Relaxed structures from a DFT study of SiH2 adsorbed on Ru(0001), with a full layer of H in fcc hollows

They can include metastable forms and reference structures, such as a clean host or a free molecule. Learned potentials proposed many of the starting structures, and made any amorphous part.

A slab (H18Ru64Si), relaxed in r2SCAN+rVV10 with the first 32 atoms held:
83
Lattice="10.788 0 0 -5.394 9.3427 0 0 0 24" pbc="T T F"
Ru 0 1.557 5
Ru 2.697 1.557 5
Ru 5.394 1.557 5
Ru 8.091 1.557 5
Ru -1.349 3.893 5
Ru 1.349 3.893 5
Ru 4.045 3.893 5
Ru 6.743 3.893 5
Ru -2.697 6.229 5
Ru 0 6.229 5
Ru 2.697 6.229 5
Ru 5.394 6.229 5
Ru -4.045 8.564 5
Ru -1.349 8.564 5
Ru 1.349 8.564 5
Ru 4.045 8.564 5
Ru 1.349 0.779 7.126
Ru 4.045 0.779 7.126
Ru 6.743 0.779 7.126
Ru 9.44 0.779 7.126
Ru 0 3.114 7.126
Ru 2.697 3.114 7.126
Ru 5.394 3.114 7.126
Ru 8.091 3.114 7.126
Ru -1.349 5.45 7.126
Ru 1.349 5.45 7.126
Ru 4.045 5.45 7.126
Ru 6.743 5.45 7.126
Ru -2.697 7.786 7.126
Ru 0 7.786 7.126
Ru 2.697 7.786 7.126
Ru 5.394 7.786 7.126
Ru 0.004 1.554 9.229
Ru 2.707 1.556 9.228
Ru 5.396 1.557 9.244
Ru 8.091 1.56 9.238
Ru -1.353 3.89 9.23
Ru 1.353 3.888 9.23
Ru 4.054 3.89 9.24
Ru 6.744 3.889 9.243
Ru -2.685 6.233 9.212
Ru 0.006 6.223 9.225
Ru 2.708 6.219 9.246
Ru 5.4 6.22 9.227
Ru -4.041 8.556 9.225
Ru -1.35 8.565 9.234
Ru 1.352 8.566 9.22
Ru 4.052 8.562 9.233
Ru 4.031 0.745 11.333
Ru 6.757 0.749 11.326
Ru 1.351 0.771 11.329
Ru 9.441 0.775 11.335
Ru -0.001 3.113 11.33
Ru 2.682 3.109 11.327
Ru 8.126 3.097 11.328
Ru 1.344 5.446 11.334
Ru -1.327 5.45 11.322
Ru 4.043 5.453 11.325
Ru -2.688 7.795 11.332
Ru 0.007 7.78 11.324
Ru 2.693 7.785 11.331
Ru 5.398 7.792 11.324
Ru 6.723 5.454 11.392
Ru 5.383 3.125 11.504
H 3.969 2.267 12.339
H 6.791 2.267 12.329
H -2.7 4.72 12.334
H 4.029 7.056 12.348
H 5.398 0.001 12.371
H -1.335 2.328 12.383
H 1.345 2.331 12.364
H -0.002 4.668 12.377
H 2.679 4.653 12.363
H -1.339 7 12.364
H 1.355 6.997 12.373
H 6.766 6.963 12.38
H -5.39 9.337 12.367
H -2.698 9.324 12.384
H 2.712 9.334 12.379
H 5.263 3.137 13.214
Si 5.803 4.695 13.424
H 4.629 5.301 14.12
H 6.774 4.345 14.499

A slab (H18Ru64Si), relaxed in rev-vdW-DF2 with the first 32 atoms held:
83
Lattice="10.8452 0 0 -5.4226 9.3922 0 0 0 24.1272" pbc="T T F"
Ru 0 1.565 5.027
Ru 2.711 1.565 5.027
Ru 5.423 1.565 5.027
Ru 8.134 1.565 5.027
Ru -1.356 3.914 5.027
Ru 1.356 3.914 5.027
Ru 4.066 3.914 5.027
Ru 6.779 3.914 5.027
Ru -2.711 6.262 5.027
Ru 0 6.262 5.027
Ru 2.711 6.262 5.027
Ru 5.423 6.262 5.027
Ru -4.066 8.609 5.027
Ru -1.356 8.609 5.027
Ru 1.356 8.609 5.027
Ru 4.066 8.609 5.027
Ru 1.356 0.783 7.164
Ru 4.066 0.783 7.164
Ru 6.779 0.783 7.164
Ru 9.49 0.783 7.164
Ru 0 3.131 7.164
Ru 2.711 3.131 7.164
Ru 5.423 3.131 7.164
Ru 8.134 3.131 7.164
Ru -1.356 5.479 7.164
Ru 1.356 5.479 7.164
Ru 4.066 5.479 7.164
Ru 6.779 5.479 7.164
Ru -2.711 7.827 7.164
Ru 0 7.827 7.164
Ru 2.711 7.827 7.164
Ru 5.423 7.827 7.164
Ru 0.007 1.56 9.287
Ru 2.713 1.564 9.295
Ru 5.424 1.562 9.27
Ru 8.148 1.561 9.292
Ru -1.35 3.912 9.278
Ru 1.362 3.906 9.276
Ru 4.066 3.914 9.281
Ru 6.786 3.911 9.275
Ru 5.426 6.249 9.262
Ru -2.711 6.267 9.278
Ru 0.004 6.26 9.277
Ru 2.721 6.261 9.273
Ru -4.063 8.61 9.293
Ru -1.358 8.608 9.285
Ru 1.361 8.606 9.281
Ru 4.076 8.608 9.275
Ru 4.097 0.784 11.387
Ru 6.777 0.787 11.39
Ru 9.485 0.784 11.381
Ru -0.002 3.145 11.386
Ru 5.43 3.128 11.384
Ru 8.134 3.137 11.393
Ru 2.731 3.159 11.393
Ru -1.355 5.481 11.389
Ru 1.362 5.481 11.389
Ru 4.064 5.468 11.391
Ru 6.788 5.462 11.382
Ru -2.679 7.808 11.388
Ru 0.004 7.827 11.393
Ru 2.708 7.822 11.383
Ru 5.409 7.846 11.447
Ru 1.341 0.787 11.54
H 4.065 2.344 12.438
H 6.788 2.348 12.441
H -1.346 2.367 12.431
H 1.376 2.458 12.41
H -2.708 4.699 12.444
H 0 4.702 12.431
H 5.432 4.695 12.433
H 1.362 7.044 12.434
H 4.11 7.044 12.444
H 6.741 7.025 12.4
H -2.623 9.378 12.4
H 0.016 9.386 12.446
H 2.668 9.385 12.418
H 2.726 4.707 12.451
H -1.342 7.036 12.451
H 1.26 0.878 13.278
Si 5.606 9.021 13.499
H 9.917 0.344 14.212
H -4.434 8.341 14.567

A slab (H18Ru64Si), relaxed in vdW-DF2 with the first 32 atoms held:
83
Lattice="11.1785 0 0 -5.5893 9.6809 0 0 0 24.8688" pbc="T T F"
Ru 0 1.613 5.181
Ru 2.795 1.613 5.181
Ru 5.589 1.613 5.181
Ru 8.384 1.613 5.181
Ru -1.398 4.034 5.181
Ru 1.398 4.034 5.181
Ru 4.191 4.034 5.181
Ru 6.987 4.034 5.181
Ru -2.795 6.455 5.181
Ru 0 6.455 5.181
Ru 2.795 6.455 5.181
Ru 5.589 6.455 5.181
Ru -4.191 8.874 5.181
Ru -1.398 8.874 5.181
Ru 1.398 8.874 5.181
Ru 4.191 8.874 5.181
Ru 1.398 0.807 7.384
Ru 4.191 0.807 7.384
Ru 6.987 0.807 7.384
Ru 9.782 0.807 7.384
Ru 0 3.227 7.384
Ru 2.795 3.227 7.384
Ru 5.589 3.227 7.384
Ru 8.384 3.227 7.384
Ru -1.398 5.647 7.384
Ru 1.398 5.647 7.384
Ru 4.191 5.647 7.384
Ru 6.987 5.647 7.384
Ru -2.795 8.068 7.384
Ru 0 8.068 7.384
Ru 2.795 8.068 7.384
Ru 5.589 8.068 7.384
Ru 5.591 6.445 9.548
Ru 0.011 1.608 9.569
Ru 2.791 1.61 9.591
Ru 5.591 1.61 9.551
Ru 8.396 1.61 9.578
Ru -1.39 4.033 9.563
Ru 1.404 4.027 9.562
Ru 4.191 4.035 9.566
Ru 6.996 4.032 9.557
Ru -2.794 6.459 9.562
Ru 0.005 6.452 9.562
Ru 2.806 6.454 9.558
Ru -4.193 8.875 9.582
Ru -1.397 8.873 9.569
Ru 1.403 8.87 9.567
Ru 4.206 8.869 9.558
Ru 4.232 0.811 11.735
Ru 6.98 0.813 11.741
Ru 9.778 0.81 11.709
Ru -0.005 3.24 11.732
Ru 5.597 3.224 11.734
Ru 8.382 3.237 11.743
Ru 2.82 3.264 11.743
Ru -1.397 5.65 11.742
Ru 1.406 5.65 11.74
Ru 4.186 5.634 11.74
Ru 7 5.624 11.729
Ru -2.755 8.043 11.727
Ru 0.003 8.07 11.745
Ru 2.794 8.065 11.729
Ru 5.573 8.106 11.842
Ru 1.365 0.803 11.914
H 2.879 0.002 12.704
H 8.35 0.003 12.737
H 1.427 2.514 12.721
H 6.949 7.231 12.71
H -1.394 2.427 12.754
H 4.191 2.418 12.766
H 6.994 2.423 12.769
H -2.789 4.846 12.778
H -0.001 4.848 12.758
H 5.598 4.838 12.757
H 2.801 4.858 12.788
H -1.383 7.253 12.783
H 1.402 7.263 12.759
H 4.234 7.258 12.774
H 0.018 9.671 12.783
H 1.186 0.82 13.711
Si 5.824 9.221 13.981
H 10.287 0.171 14.718
H -4.503 8.537 14.989

A slab (H18Ru64Si), relaxed in RPBE with the first 32 atoms held:
83
Lattice="10.939 0 0 -5.4695 9.4735 0 0 0 24.336" pbc="T T F"
Ru 0 1.579 5.07
Ru 2.735 1.579 5.07
Ru 5.47 1.579 5.07
Ru 8.204 1.579 5.07
Ru -1.368 3.947 5.07
Ru 1.368 3.947 5.07
Ru 4.102 3.947 5.07
Ru 6.837 3.947 5.07
Ru -2.735 6.316 5.07
Ru 0 6.316 5.07
Ru 2.735 6.316 5.07
Ru 5.469 6.316 5.07
Ru -4.102 8.684 5.07
Ru -1.368 8.684 5.07
Ru 1.368 8.684 5.07
Ru 4.102 8.684 5.07
Ru 1.368 0.79 7.226
Ru 4.102 0.79 7.226
Ru 6.837 0.79 7.226
Ru 9.572 0.79 7.226
Ru 0 3.158 7.226
Ru 2.735 3.158 7.226
Ru 5.469 3.158 7.226
Ru 8.204 3.158 7.226
Ru -1.368 5.526 7.226
Ru 1.368 5.526 7.226
Ru 4.102 5.526 7.226
Ru 6.837 5.526 7.226
Ru -2.735 7.895 7.226
Ru 0 7.895 7.226
Ru 2.735 7.895 7.226
Ru 5.47 7.895 7.226
Ru 5.47 1.575 9.347
Ru 5.472 6.304 9.339
Ru 0.007 1.573 9.365
Ru 2.735 1.577 9.372
Ru 8.219 1.574 9.372
Ru -1.361 3.946 9.356
Ru 1.373 3.94 9.354
Ru 4.101 3.949 9.36
Ru 6.845 3.946 9.351
Ru -2.735 6.322 9.357
Ru 0.004 6.314 9.355
Ru 2.745 6.316 9.351
Ru -4.099 8.685 9.369
Ru -1.371 8.683 9.364
Ru 1.373 8.68 9.359
Ru 4.112 8.683 9.353
Ru 4.136 0.791 11.483
Ru 6.834 0.794 11.487
Ru 9.568 0.79 11.479
Ru -0.003 3.175 11.481
Ru 2.756 3.19 11.489
Ru 5.477 3.155 11.481
Ru 8.204 3.166 11.49
Ru -1.367 5.529 11.487
Ru 1.374 5.529 11.487
Ru 4.097 5.514 11.488
Ru 6.848 5.507 11.478
Ru -2.702 7.874 11.484
Ru 0.003 7.896 11.491
Ru 2.732 7.89 11.48
Ru 5.455 7.913 11.555
Ru 1.349 0.794 11.668
H 2.811 -0.001 12.481
H -1.364 2.384 12.507
H 4.105 2.368 12.516
H 6.846 2.369 12.519
H 1.39 2.458 12.491
H -2.732 4.741 12.525
H 0 4.744 12.512
H 2.747 4.749 12.532
H 5.478 4.732 12.511
H -1.353 7.097 12.53
H 1.372 7.106 12.513
H 4.151 7.109 12.53
H 6.789 7.085 12.485
H 0.015 9.466 12.527
H 2.696 9.471 12.496
H 1.267 0.893 13.397
Si 5.675 9.087 13.619
H 10.039 0.304 14.368
H -4.436 8.419 14.681
